Relaxed structures from a DFT study of PhSH adsorbed on hydroxylated anatase TiO2(001), with 4.7 terminal OH per nm²

They can include metastable forms and reference structures, such as a clean host or a free molecule. Learned potentials proposed many of the starting structures, and made any amorphous part.

A slab (C6H18O78STi36), relaxed in r2SCAN+rVV10 with the first 63 atoms held:
139
Lattice="11.3252 0 0 0 11.3252 0 0 0 33" pbc="T T F"
H 8.209 0.358 5
H 1.219 0.565 5.51
H 5.074 3.08 5.616
O 7.602 0.597 5.709
H 11.316 2.146 5.725
O 0.296 0.587 5.818
O 3.492 0.589 5.821
H 3.692 1.567 5.768
H 7.426 2.144 5.76
O 11.254 3.138 5.788
O 4.137 3.077 5.883
O 7.269 3.125 5.881
O 0.017 5.879 6.621
O 3.733 5.895 6.627
O 7.56 5.909 6.598
O 11.28 9.149 6.622
O 3.805 9.166 6.598
O 7.571 9.197 6.658
Ti 11.31 4.165 7.205
Ti 3.755 10.856 7.22
Ti 7.536 10.867 7.233
Ti 3.772 4.221 7.28
Ti 7.527 4.213 7.252
Ti 11.322 10.812 7.269
Ti -0.001 7.499 7.414
Ti 3.772 7.538 7.405
Ti 7.549 7.511 7.417
O 9.453 11.131 7.65
O 5.666 11.151 7.643
O 1.909 3.917 7.657
O 9.411 4.004 7.693
O 5.644 4.198 7.778
O 5.663 7.532 7.775
O 9.434 7.519 7.785
O 1.884 7.566 7.78
O 1.871 10.9 7.752
O 3.765 3.738 9.233
O 7.541 3.722 9.218
O 11.323 3.737 9.187
O 7.551 11.246 9.197
O 11.315 11.25 9.237
O 3.781 11.277 9.204
O 3.774 7.502 9.328
O 7.546 7.479 9.333
O 11.324 7.494 9.337
Ti 1.874 3.714 9.639
Ti 9.431 3.734 9.633
Ti 5.655 11.305 9.639
Ti 9.438 11.298 9.65
Ti 5.659 3.75 9.663
Ti 1.887 7.501 9.727
Ti 5.658 7.518 9.728
Ti 9.437 7.51 9.728
Ti 1.89 11.271 9.658
O 1.877 1.839 10.058
O 5.665 1.846 10.059
O 9.434 1.844 10.06
O 1.883 5.615 10.093
O 5.657 5.631 10.125
O 9.435 5.617 10.103
O 1.894 9.389 10.119
O 5.66 9.404 10.093
O 9.427 9.398 10.096
O 5.651 11.297 11.63
O 9.424 11.285 11.62
O 1.882 3.722 11.67
O 5.656 3.725 11.689
O 9.434 3.719 11.681
O 1.879 7.513 11.667
O 5.66 7.517 11.695
O 9.434 7.506 11.694
O 1.896 11.293 11.658
Ti 1.881 9.414 12.04
Ti 5.657 9.417 12.029
Ti 9.428 9.406 12.031
Ti 5.657 1.849 12.107
Ti 9.427 1.844 12.08
Ti 1.89 1.863 12.103
Ti 1.879 5.615 12.092
Ti 5.663 5.597 12.122
Ti 9.439 5.586 12.126
O 3.77 9.4 12.432
O 7.542 9.398 12.429
O 11.317 9.399 12.43
O 0.001 1.798 12.514
O 7.543 1.822 12.511
O -0.001 5.596 12.539
O 3.773 5.613 12.526
O 3.766 1.824 12.559
O 7.543 5.61 12.569
O 9.432 1.552 14.007
O 1.893 6.061 13.981
O 1.881 9.402 13.992
O 5.657 9.45 13.98
O 9.427 9.461 13.982
O 5.68 1.653 14.068
O 1.859 1.755 14.102
O 5.628 5.807 14.103
O 9.458 5.811 14.081
Ti 3.773 9.427 14.346
Ti 7.54 9.396 14.349
Ti 11.316 9.413 14.348
Ti 0.002 1.423 14.481
Ti 7.559 1.395 14.495
Ti 3.777 1.457 14.547
Ti 7.555 6.036 14.541
Ti 0.014 6.092 14.514
Ti 3.765 6.102 14.478
O 3.801 7.779 15.122
O 7.557 7.752 15.098
O 11.281 7.79 15.146
O 0.022 11.08 15.116
O 3.732 11.084 15.11
O 7.522 11.066 15.119
O 11 2.549 15.915
O 0.313 5.033 15.911
O 3.394 4.979 15.893
O 3.845 2.443 16.026
O 7.781 2.457 15.982
H 3.746 3.437 16.045
H 7.663 4.048 16.032
H 0.097 4.058 15.981
O 7.564 5.037 15.989
H 2.448 4.991 16.134
H 10.07 2.557 16.196
H 7.285 2.24 16.817
H 4.22 8.769 17.566
H 6.421 7.638 17.681
H 5.013 2.115 17.761
C 5.114 9.344 17.777
C 6.347 8.705 17.851
H 4.055 11.21 17.922
C 5.016 10.714 17.984
C 7.488 9.445 18.143
H 8.452 8.954 18.203
C 6.165 0.126 18.259
C 7.402 10.816 18.347
S 6.096 1.878 18.536
H 8.296 0.069 18.552

A slab (C6H18O78STi36), relaxed in r2SCAN+rVV10 with the first 63 atoms held:
139
Lattice="11.3252 0 0 0 11.3252 0 0 0 33" pbc="T T F"
H 8.209 0.358 5
H 1.219 0.565 5.51
H 5.074 3.08 5.616
O 7.602 0.597 5.709
H 11.316 2.146 5.725
O 0.296 0.587 5.818
O 3.492 0.589 5.821
H 3.692 1.567 5.768
H 7.426 2.144 5.76
O 11.254 3.138 5.788
O 4.137 3.077 5.883
O 7.269 3.125 5.881
O 0.017 5.879 6.621
O 3.733 5.895 6.627
O 7.56 5.909 6.598
O 11.28 9.149 6.622
O 3.805 9.166 6.598
O 7.571 9.197 6.658
Ti 11.31 4.165 7.205
Ti 3.755 10.856 7.22
Ti 7.536 10.867 7.233
Ti 3.772 4.221 7.28
Ti 7.527 4.213 7.252
Ti 11.322 10.812 7.269
Ti -0.001 7.499 7.414
Ti 3.772 7.538 7.405
Ti 7.549 7.511 7.417
O 9.453 11.131 7.65
O 5.666 11.151 7.643
O 1.909 3.917 7.657
O 9.411 4.004 7.693
O 5.644 4.198 7.778
O 5.663 7.532 7.775
O 9.434 7.519 7.785
O 1.884 7.566 7.78
O 1.871 10.9 7.752
O 3.765 3.738 9.233
O 7.541 3.722 9.218
O 11.323 3.737 9.187
O 7.551 11.246 9.197
O 11.315 11.25 9.237
O 3.781 11.277 9.204
O 3.774 7.502 9.328
O 7.546 7.479 9.333
O 11.324 7.494 9.337
Ti 1.874 3.714 9.639
Ti 9.431 3.734 9.633
Ti 5.655 11.305 9.639
Ti 9.438 11.298 9.65
Ti 5.659 3.75 9.663
Ti 1.887 7.501 9.727
Ti 5.658 7.518 9.728
Ti 9.437 7.51 9.728
Ti 1.89 11.271 9.658
O 1.877 1.839 10.058
O 5.665 1.846 10.059
O 9.434 1.844 10.06
O 1.883 5.615 10.093
O 5.657 5.631 10.125
O 9.435 5.617 10.103
O 1.894 9.389 10.119
O 5.66 9.404 10.093
O 9.427 9.398 10.096
O 5.648 11.286 11.604
O 9.439 11.296 11.639
O 1.871 3.723 11.672
O 5.657 3.722 11.691
O 9.443 3.724 11.676
O 1.887 7.513 11.67
O 5.664 7.517 11.701
O 9.427 7.508 11.689
O 1.885 11.293 11.656
Ti 1.886 9.413 12.041
Ti 5.66 9.409 12.034
Ti 9.431 9.414 12.031
Ti 5.648 1.828 12.076
Ti 1.883 1.861 12.104
Ti 9.438 1.866 12.096
Ti 1.88 5.614 12.095
Ti 5.668 5.586 12.124
Ti 9.436 5.599 12.125
O 3.772 9.412 12.439
O 7.545 9.416 12.431
O 11.322 9.387 12.43
O 3.759 1.84 12.528
O 7.552 1.827 12.499
O 11.319 1.808 12.546
O 0.001 5.605 12.54
O 3.775 5.622 12.528
O 7.543 5.604 12.566
O 5.661 1.433 13.963
O 1.895 6.041 13.992
O 1.881 9.412 13.997
O 9.434 9.417 13.978
O 5.663 9.473 13.986
O 1.887 1.709 14.093
O 9.416 1.726 14.091
O 5.63 5.758 14.114
O 9.456 5.844 14.069
Ti 11.317 9.402 14.346
Ti 3.775 9.428 14.357
Ti 7.548 9.408 14.352
Ti 0.007 1.435 14.522
Ti 3.789 1.414 14.511
Ti 7.542 1.417 14.458
Ti 7.557 6.032 14.548
Ti 0.011 6.089 14.513
Ti 3.772 6.095 14.48
O 7.525 7.743 15.077
O 3.822 7.774 15.122
O 7.598 11.085 15.083
O 11.301 11.086 15.106
O 11.295 7.79 15.159
O 3.733 11.059 15.164
O 4.109 2.496 15.892
O 7.12 2.537 15.876
O 0.252 5.017 15.9
O 3.411 4.963 15.896
O 11.294 2.48 16.022
H 3.864 3.466 15.962
H 0.116 4.027 15.997
H 7.485 4.077 16.037
O 7.609 5.064 16.023
H 6.158 2.54 16.058
H 2.473 4.961 16.155
H 10.713 2.221 16.779
H 9.285 8.414 17.456
H 6.825 8.22 17.621
C 8.686 9.289 17.681
C 7.301 9.181 17.77
H 10.383 10.608 17.782
H 8.406 2.651 17.928
C 9.307 10.519 17.868
C 6.538 10.309 18.05
H 5.458 10.235 18.118
C 7.149 0.214 18.25
C 8.535 0.318 18.151
H 6.552 1.088 18.481
S 9.358 1.861 18.458

A slab (C6H18O78STi36), relaxed in r2SCAN+rVV10 with the first 63 atoms held:
139
Lattice="11.3252 0 0 0 11.3252 0 0 0 33" pbc="T T F"
H 8.209 0.358 5
H 1.219 0.565 5.51
H 5.074 3.08 5.616
O 7.602 0.597 5.709
H 11.316 2.146 5.725
O 0.296 0.587 5.818
O 3.492 0.589 5.821
H 3.692 1.567 5.768
H 7.426 2.144 5.76
O 11.254 3.138 5.788
O 4.137 3.077 5.883
O 7.269 3.125 5.881
O 0.017 5.879 6.621
O 3.733 5.895 6.627
O 7.56 5.909 6.598
O 11.28 9.149 6.622
O 3.805 9.166 6.598
O 7.571 9.197 6.658
Ti 11.31 4.165 7.205
Ti 3.755 10.856 7.22
Ti 7.536 10.867 7.233
Ti 3.772 4.221 7.28
Ti 7.527 4.213 7.252
Ti 11.322 10.812 7.269
Ti -0.001 7.499 7.414
Ti 3.772 7.538 7.405
Ti 7.549 7.511 7.417
O 9.453 11.131 7.65
O 5.666 11.151 7.643
O 1.909 3.917 7.657
O 9.411 4.004 7.693
O 5.644 4.198 7.778
O 5.663 7.532 7.775
O 9.434 7.519 7.785
O 1.884 7.566 7.78
O 1.871 10.9 7.752
O 3.765 3.738 9.233
O 7.541 3.722 9.218
O 11.323 3.737 9.187
O 7.551 11.246 9.197
O 11.315 11.25 9.237
O 3.781 11.277 9.204
O 3.774 7.502 9.328
O 7.546 7.479 9.333
O 11.324 7.494 9.337
Ti 1.874 3.714 9.639
Ti 9.431 3.734 9.633
Ti 5.655 11.305 9.639
Ti 9.438 11.298 9.65
Ti 5.659 3.75 9.663
Ti 1.887 7.501 9.727
Ti 5.658 7.518 9.728
Ti 9.437 7.51 9.728
Ti 1.89 11.271 9.658
O 1.877 1.839 10.058
O 5.665 1.846 10.059
O 9.434 1.844 10.06
O 1.883 5.615 10.093
O 5.657 5.631 10.125
O 9.435 5.617 10.103
O 1.894 9.389 10.119
O 5.66 9.404 10.093
O 9.427 9.398 10.096
O 5.632 11.286 11.61
O 9.445 11.291 11.638
O 1.853 3.723 11.667
O 5.701 3.721 11.683
O 9.432 3.727 11.678
O 1.896 7.511 11.675
O 5.646 7.517 11.707
O 9.431 7.512 11.685
O 1.891 11.293 11.658
Ti 1.899 9.412 12.044
Ti 5.627 9.409 12.047
Ti 9.42 9.415 12.03
Ti 5.664 1.831 12.075
Ti 1.891 1.861 12.103
Ti 9.434 1.867 12.088
Ti 1.879 5.608 12.093
Ti 5.684 5.581 12.118
Ti 9.437 5.606 12.121
O 7.531 9.414 12.427
O 11.321 9.383 12.431
O 7.563 1.793 12.496
O 11.316 1.808 12.54
O 3.771 1.876 12.512
O 3.783 5.583 12.507
O 11.321 5.613 12.537
O 3.758 9.418 12.478
O 7.554 5.641 12.566
O 5.683 1.501 13.973
O 1.894 5.985 13.991
O 1.877 9.416 14.008
O 9.426 9.405 13.982
O 5.644 9.489 13.998
O 1.888 1.728 14.079
O 9.417 1.736 14.086
O 5.654 5.666 14.112
O 9.459 5.87 14.072
Ti 7.518 9.404 14.34
Ti 11.302 9.406 14.332
Ti 3.737 9.428 14.431
Ti 7.552 1.4 14.477
Ti 11.322 1.449 14.504
Ti 3.799 1.477 14.495
Ti 3.794 6.006 14.451
Ti 0.014 6.091 14.51
Ti 7.562 6.041 14.562
O 3.904 7.68 14.996
O 7.499 7.762 15.111
O 3.784 11.132 15.101
O 7.598 11.06 15.127
O 11.311 11.103 15.071
O 0.009 7.795 15.166
O 4.092 2.504 15.931
O 7.196 2.51 15.902
O 0.229 5.031 15.917
O 3.38 4.955 15.93
O 11.286 2.486 16.026
H 3.857 3.476 16.008
H 0.07 4.049 16.031
O 7.646 5.058 16.016
H 6.245 2.54 16.123
H 7.579 4.068 16.07
H 2.426 4.931 16.125
H 0.17 2.062 16.875
H 1.871 8.245 16.87
S 2.868 9.1 17.166
H 3.541 0.459 17.732
C 1.879 10.415 17.802
C 2.503 0.32 18.006
H 0.046 9.291 17.954
C 0.531 10.246 18.122
C 1.78 1.373 18.548
H 2.272 2.326 18.704
C 11.14 11.309 18.653
C 0.436 1.211 18.879
H 10.093 11.177 18.894
H 11.202 2.031 19.314

A slab (C6H18O78STi36), relaxed in r2SCAN+rVV10 with the first 63 atoms held:
139
Lattice="11.3252 0 0 0 11.3252 0 0 0 33" pbc="T T F"
H 8.209 0.358 5
H 1.219 0.565 5.51
H 5.074 3.08 5.616
O 7.602 0.597 5.709
H 11.316 2.146 5.725
O 0.296 0.587 5.818
O 3.492 0.589 5.821
H 3.692 1.567 5.768
H 7.426 2.144 5.76
O 11.254 3.138 5.788
O 4.137 3.077 5.883
O 7.269 3.125 5.881
O 0.017 5.879 6.621
O 3.733 5.895 6.627
O 7.56 5.909 6.598
O 11.28 9.149 6.622
O 3.805 9.166 6.598
O 7.571 9.197 6.658
Ti 11.31 4.165 7.205
Ti 3.755 10.856 7.22
Ti 7.536 10.867 7.233
Ti 3.772 4.221 7.28
Ti 7.527 4.213 7.252
Ti 11.322 10.812 7.269
Ti -0.001 7.499 7.414
Ti 3.772 7.538 7.405
Ti 7.549 7.511 7.417
O 9.453 11.131 7.65
O 5.666 11.151 7.643
O 1.909 3.917 7.657
O 9.411 4.004 7.693
O 5.644 4.198 7.778
O 5.663 7.532 7.775
O 9.434 7.519 7.785
O 1.884 7.566 7.78
O 1.871 10.9 7.752
O 3.765 3.738 9.233
O 7.541 3.722 9.218
O 11.323 3.737 9.187
O 7.551 11.246 9.197
O 11.315 11.25 9.237
O 3.781 11.277 9.204
O 3.774 7.502 9.328
O 7.546 7.479 9.333
O 11.324 7.494 9.337
Ti 1.874 3.714 9.639
Ti 9.431 3.734 9.633
Ti 5.655 11.305 9.639
Ti 9.438 11.298 9.65
Ti 5.659 3.75 9.663
Ti 1.887 7.501 9.727
Ti 5.658 7.518 9.728
Ti 9.437 7.51 9.728
Ti 1.89 11.271 9.658
O 1.877 1.839 10.058
O 5.665 1.846 10.059
O 9.434 1.844 10.06
O 1.883 5.615 10.093
O 5.657 5.631 10.125
O 9.435 5.617 10.103
O 1.894 9.389 10.119
O 5.66 9.404 10.093
O 9.427 9.398 10.096
O 5.653 11.286 11.605
O 9.443 11.296 11.639
O 1.874 3.723 11.672
O 5.663 3.722 11.691
O 9.443 3.724 11.677
O 1.89 7.513 11.67
O 5.666 7.517 11.701
O 9.431 7.508 11.688
O 1.887 11.293 11.657
Ti 1.889 9.413 12.041
Ti 5.664 9.409 12.033
Ti 9.434 9.414 12.03
Ti 5.654 1.828 12.077
Ti 1.887 1.861 12.105
Ti 9.44 1.865 12.098
Ti 1.883 5.613 12.095
Ti 5.67 5.586 12.124
Ti 9.439 5.599 12.125
O 0 9.386 12.429
O 3.775 9.413 12.438
O 7.549 9.415 12.43
O 3.765 1.84 12.528
O 7.556 1.823 12.505
O 11.321 1.811 12.547
O 0.003 5.603 12.541
O 3.778 5.62 12.528
O 7.545 5.606 12.568
O 5.667 1.432 13.966
O 1.898 6.041 13.992
O 1.884 9.411 13.996
O 9.437 9.418 13.977
O 5.666 9.473 13.985
O 1.891 1.709 14.091
O 9.418 1.719 14.094
O 5.633 5.761 14.114
O 9.458 5.85 14.07
Ti 11.321 9.404 14.346
Ti 3.778 9.428 14.356
Ti 7.552 9.406 14.352
Ti 0.01 1.437 14.522
Ti 3.793 1.415 14.511
Ti 7.545 1.408 14.466
Ti 7.56 6.034 14.549
Ti 0.014 6.091 14.513
Ti 3.774 6.095 14.48
O 7.525 7.747 15.086
O 3.823 7.774 15.121
O 7.599 11.075 15.098
O 11.311 11.087 15.103
O 11.301 7.792 15.16
O 3.736 11.059 15.163
O 4.11 2.496 15.892
O 7.129 2.523 15.89
O 0.253 5.022 15.902
O 3.415 4.964 15.897
O 11.305 2.486 16.017
H 3.867 3.466 15.963
H 0.126 4.03 15.993
H 7.49 4.07 16.036
O 7.611 5.057 16.017
H 6.168 2.529 16.074
H 2.477 4.964 16.159
H 10.731 2.243 16.787
H 9.639 8.474 17.482
H 7.201 8.113 17.71
C 8.986 9.307 17.718
C 7.615 9.104 17.844
H 10.59 10.741 17.774
H 8.419 2.637 17.902
C 9.525 10.577 17.887
C 6.783 10.178 18.138
C 8.685 0.323 18.186
H 5.714 10.029 18.236
C 7.312 0.123 18.318
S 9.406 1.921 18.471
H 6.663 0.956 18.561
